Relaxed point defects in Zn2Ti3O8 (P63mc)

Each is one defect in a periodic cell, named by the atoms that it adds and removes. Nearby atoms may have rearranged, and its site needn't be the most stable one. Unless it was free, the lattice is the bulk crystal's, which may come from another functional.

One interstitial Fe atom (FeO48Ti18Zn12, charge -1, atomic moments summing to 1.2 μB), loosely relaxed in r2SCAN:
79
Lattice="-8.8744 -5.1236 0 0 -10.2472 0 -5.9162 0 9.3368" pbc="T T T"
Zn -5.886 -6.87 0.006
O -7.246 -12.869 0.415
O -8.875 -10.051 0.456
O -2.953 -10.083 0.484
O -7.535 -7.764 0.492
O -4.262 -7.792 0.483
O -1.602 -7.771 0.511
O -5.897 -4.976 0.457
O -1.331 -2.654 0.455
O -4.6 -2.649 0.466
O -5.909 -10.247 0.603
O -8.925 -5.129 0.561
O -2.959 -5.118 0.611
Ti -7.422 -4.297 1.406
Ti -5.901 -11.923 1.63
Ti -7.352 -9.427 1.603
Ti -4.461 -9.433 1.629
Ti -1.452 -9.425 1.633
Ti -8.863 -6.804 1.602
Ti -2.942 -6.785 1.613
Ti -4.386 -4.283 1.632
Ti -1.51 -4.267 1.621
O -7.36 -11.087 2.542
O -8.822 -13.74 2.617
O -10.394 -11.064 2.569
O -4.467 -11.09 2.582
O -5.913 -8.603 2.563
O -4.392 -5.955 2.555
O -10.285 -5.949 2.593
O -7.44 -5.927 2.63
O -5.906 -3.413 2.637
O -2.959 -3.444 2.567
O -8.864 -8.561 2.658
O -2.956 -8.539 2.668
Zn -8.898 -11.896 3.587
Zn -5.87 -6.894 3.586
Zn -2.901 -1.671 3.651
Fe -7.758 -4.505 4.063
Zn -8.879 -8.554 4.654
Zn -2.975 -8.538 4.665
Zn -5.704 -3.274 4.654
O -10.209 -12.72 5.143
O -8.865 -10.448 5.125
O -7.247 -7.602 5.144
O -4.611 -7.578 5.122
O -5.95 -5.216 5.055
O -7.501 -2.534 5.059
O -4.169 -2.401 5.146
O -10.488 -7.617 5.197
O -11.844 -5.275 5.204
O -11.826 -10.224 5.262
O -5.9 -10.247 5.276
O -9.033 -5.211 5.253
Ti -4.45 -5.92 6.243
Ti -10.414 -11.095 6.275
Ti -7.362 -11.126 6.262
Ti -11.778 -8.582 6.309
Ti -5.952 -8.587 6.283
Ti -7.462 -5.973 6.307
Ti -8.904 -3.467 6.307
Ti -4.451 -0.781 6.316
Ti -10.304 -5.953 6.431
O -11.866 -11.885 7.193
O -13.304 -9.4 7.191
O -7.364 -9.44 7.213
O -7.457 -4.3 7.227
O -5.923 -1.691 7.197
O -13.371 -14.517 7.256
O -8.888 -11.929 7.32
O -10.391 -9.44 7.253
O -8.896 -6.82 7.335
O -5.904 -6.841 7.312
O -10.352 -4.295 7.326
O -11.857 -6.847 7.367
Zn -11.828 -13.603 8.252
Zn -8.854 -8.573 8.301
Zn -5.942 -3.422 8.262
Zn -8.876 -11.964 9.31
Zn -5.93 -6.8 9.291

One interstitial Fe atom (FeO48Ti18Zn12, charge +1, atomic moments summing to 3 μB), loosely relaxed in r2SCAN:
79
Lattice="-8.8744 -5.1236 0 0 -10.2472 0 -5.9162 0 9.3368" pbc="T T T"
Zn -5.895 -6.885 0
O -7.265 -12.876 0.436
O -2.947 -10.083 0.503
O -8.879 -10.045 0.458
O -7.552 -7.758 0.504
O -4.264 -7.798 0.492
O -1.603 -7.788 0.518
O -5.912 -4.986 0.46
O -4.619 -2.658 0.482
O -1.331 -2.641 0.488
O -5.904 -10.256 0.609
O -8.899 -5.139 0.564
O -2.961 -5.119 0.611
Ti -7.417 -4.279 1.332
Ti -7.358 -9.433 1.59
Ti -4.474 -9.415 1.632
Ti -1.462 -9.422 1.637
Ti -8.882 -6.814 1.626
Ti -2.953 -6.784 1.608
Ti -4.387 -4.282 1.648
Ti -1.523 -4.285 1.616
Ti -5.886 -11.908 1.661
O -10.39 -11.071 2.55
O -7.364 -11.085 2.538
O -8.832 -13.767 2.609
O -4.473 -11.091 2.579
O -5.921 -8.599 2.551
O -10.297 -5.954 2.579
O -4.398 -5.959 2.55
O -7.464 -5.905 2.604
O -2.966 -3.453 2.565
O -5.951 -3.436 2.635
O -8.877 -8.541 2.651
O -2.951 -8.548 2.666
Zn -8.893 -11.907 3.591
Zn -5.886 -6.884 3.583
Zn -2.891 -1.672 3.661
Fe -7.718 -4.471 4.048
Zn -8.87 -8.555 4.659
Zn -2.969 -8.535 4.673
Zn -5.691 -3.271 4.694
O -5.988 -5.223 5.045
O -10.197 -12.735 5.148
O -8.858 -10.454 5.122
O -7.255 -7.584 5.146
O -4.614 -7.574 5.116
O -7.525 -2.578 5.05
O -4.153 -2.393 5.138
O -10.477 -7.611 5.197
O -11.831 -5.272 5.209
O -11.819 -10.228 5.264
O -5.896 -10.24 5.28
O -9.009 -5.2 5.283
Ti -4.43 -5.917 6.245
Ti -10.402 -11.097 6.262
Ti -7.357 -11.091 6.272
Ti -11.765 -8.571 6.312
Ti -5.922 -8.573 6.267
Ti -7.457 -5.999 6.333
Ti -8.902 -3.453 6.336
Ti -4.439 -0.789 6.322
Ti -10.315 -5.955 6.413
O -11.873 -11.878 7.189
O -13.307 -9.395 7.169
O -10.38 -9.448 7.245
O -7.359 -9.447 7.205
O -7.457 -4.306 7.216
O -5.923 -1.697 7.178
O -13.368 -14.507 7.254
O -8.879 -11.944 7.325
O -8.882 -6.812 7.332
O -5.909 -6.832 7.312
O -10.327 -4.289 7.323
O -11.854 -6.849 7.37
Zn -11.812 -13.592 8.236
Zn -8.852 -8.581 8.294
Zn -5.932 -3.412 8.26
Zn -8.89 -11.964 9.318
Zn -5.946 -6.794 9.289

One interstitial Fe atom (FeO48Ti18Zn12, charge +3, atomic moments summing to 4.8 μB), loosely relaxed in r2SCAN:
79
Lattice="-8.8744 -5.1236 0 0 -10.2472 0 -5.9162 0 9.3368" pbc="T T T"
Zn -0.052 -6.792 0.004
Zn -3.018 -1.734 0.043
O -7.287 -12.873 0.4
O -5.912 -5.015 0.407
O -8.901 -10.051 0.488
O -2.965 -10.1 0.513
O -7.562 -7.761 0.514
O -4.279 -7.821 0.482
O -1.627 -7.799 0.507
O -8.946 -5.177 0.545
O -4.648 -2.685 0.507
O -1.361 -2.642 0.525
O -5.938 -10.274 0.641
O -2.987 -5.132 0.643
Ti -7.424 -4.299 1.18
Ti -7.373 -9.444 1.623
Ti -4.51 -9.429 1.632
Ti -1.5 -9.439 1.623
Ti -8.925 -6.83 1.647
Ti -2.985 -6.796 1.611
Ti -1.55 -4.317 1.64
Ti -5.928 -11.95 1.725
Ti -4.44 -4.297 1.722
O -8.818 -13.798 2.608
O -10.415 -11.098 2.57
O -7.396 -11.102 2.57
O -4.507 -11.106 2.585
O -5.937 -8.605 2.576
O -10.312 -5.954 2.6
O -4.43 -5.99 2.567
O -7.48 -5.872 2.614
O -6.066 -3.51 2.596
O -2.998 -3.486 2.591
O -2.96 -8.562 2.668
O -8.89 -8.539 2.672
Zn -8.912 -11.935 3.595
Zn -5.913 -6.882 3.592
Zn -2.954 -1.706 3.585
Fe -7.641 -4.414 3.913
Zn -11.806 -13.62 4.641
Zn -8.826 -8.536 4.644
O -8.809 -10.44 5.15
O -4.582 -7.54 5.144
O -6.115 -5.222 5.054
O -7.59 -2.7 5.05
O -4.154 -2.38 5.106
O -10.18 -12.715 5.201
O -10.449 -7.577 5.157
O -7.232 -7.579 5.208
O -11.795 -5.249 5.177
O -11.793 -10.241 5.254
O -5.9 -10.202 5.289
O -8.849 -5.119 5.273
Zn -5.759 -3.312 5.481
Ti -10.359 -11.051 6.231
Ti -7.35 -10.983 6.333
Ti -5.865 -8.553 6.258
Ti -11.753 -8.547 6.26
Ti -10.321 -5.956 6.273
Ti -4.34 -5.959 6.286
Ti -4.411 -0.774 6.276
Ti -7.423 -6.016 6.459
Ti -8.893 -3.408 6.462
O -13.352 -9.341 7.083
O -5.906 -1.752 7.102
O -13.315 -14.504 7.236
O -11.834 -11.839 7.231
O -10.364 -9.4 7.209
O -8.84 -11.933 7.345
O -7.317 -9.419 7.264
O -11.804 -6.821 7.314
O -8.89 -6.772 7.282
O -5.878 -6.792 7.33
O -10.292 -4.307 7.266
O -7.428 -4.289 7.29
Zn -11.761 -13.591 8.247
Zn -8.881 -8.563 8.322
Zn -5.916 -3.388 8.383
Zn -11.818 -6.916 9.306
